Relaxed crystal structures

Lu2Ir2Te (R-3m), relaxed in r2SCAN:
{"group": "R-3m", "cell": {"a": 4.267, "c": 22.477}, "sites": [["Lu", "6c", 0, 0, 0.0766], ["Ir", "6c", 0, 0, 0.3319], ["Te", "3b", 0, 0, 0.5]]}

Lu4Ir2Sb3 (P-3m1), relaxed in r2SCAN:
{"group": "P-3m1", "cell": {"a": 4.261, "c": 14.455}, "sites": [["Ir", "2d", "1/3", "2/3", -0.0011], ["Lu", "2c", 0, 0, 0.1259], ["Sb", "2d", "1/3", "2/3", 0.2561], ["Lu", "2d", "2/3", "1/3", 0.3761], ["Sb", "1b", 0, 0, 0.5]]}

Lu2IrSiTe (R3m), relaxed in r2SCAN:
{"group": "R3m", "cell": {"a": 4.099, "c": 23.389}, "sites": [["Lu", "3a", 0, 0, 0.078], ["Lu", "3a", 0, 0, 0.9215], ["Ir", "3a", 0, 0, 0.3315], ["Si", "3a", 0, 0, 0.6677], ["Te", "3a", 0, 0, 0.5]]}

Lu3IrSiTe2 (R3m), relaxed in r2SCAN:
{"group": "R3m", "cell": {"a": 4.149, "c": 34.299}, "sites": [["Lu", "3a", 0, 0, 0.0525], ["Lu", "3a", 0, 0, 0.952], ["Lu", "3a", 0, 0, 0.504], ["Ir", "3a", 0, 0, 0.3391], ["Si", "3a", 0, 0, 0.6666], ["Te", "3a", 0, 0, 0.2234], ["Te", "3a", 0, 0, 0.7841]]}

Lu5Ir2Si2Te4 (Pm), relaxed in r2SCAN:
{"group": "Pm", "cell": {"a": 7.104, "b": 4.135, "c": 11.424, "beta": 101.09}, "sites": [["Lu", "1a", 0.055, 0, 0.165], ["Lu", "1b", 0.5633, 0.5, 0.1698], ["Lu", "1a", 0.9592, 0, 0.837], ["Lu", "1b", 0.4532, 0.5, 0.8311], ["Lu", "1a", 0.507, 0, 0.5004], ["Te", "1a", 0.7834, 0, 0.3378], ["Te", "1b", 0.2774, 0.5, 0.3439], ["Te", "1a", 0.2309, 0, 0.6626], ["Te", "1b", 0.7377, 0.5, 0.6552], ["Ir", "1a", 0.3381, 0, 0.0022], ["Ir", "1b", 0.8411, 0.5, 0.0001], ["Si", "1a", 0.6718, 0, -0.0026], ["Si", "1b", 0.1763, 0.5, 0.0004]]}

Lu2IrGeTe (R3m), relaxed in r2SCAN:
{"group": "R3m", "cell": {"a": 4.191, "c": 23.005}, "sites": [["Lu", "3a", 0, 0, 0.0784], ["Lu", "3a", 0, 0, 0.9228], ["Ir", "3a", 0, 0, 0.3308], ["Ge", "3a", 0, 0, 0.67], ["Te", "3a", 0, 0, 0.4999]]}

Lu2IrSiTe (P63/mmc), relaxed in r2SCAN:
{"group": "P6_3/mmc", "cell": {"a": 4.115, "c": 15.535}, "sites": [["Lu", "4f", "1/3", "2/3", 0.1341], ["Te", "2a", 0, 0, 0], ["Ir", "2b", 0, 0, 0.25], ["Si", "2d", "1/3", "2/3", 0.75]]}
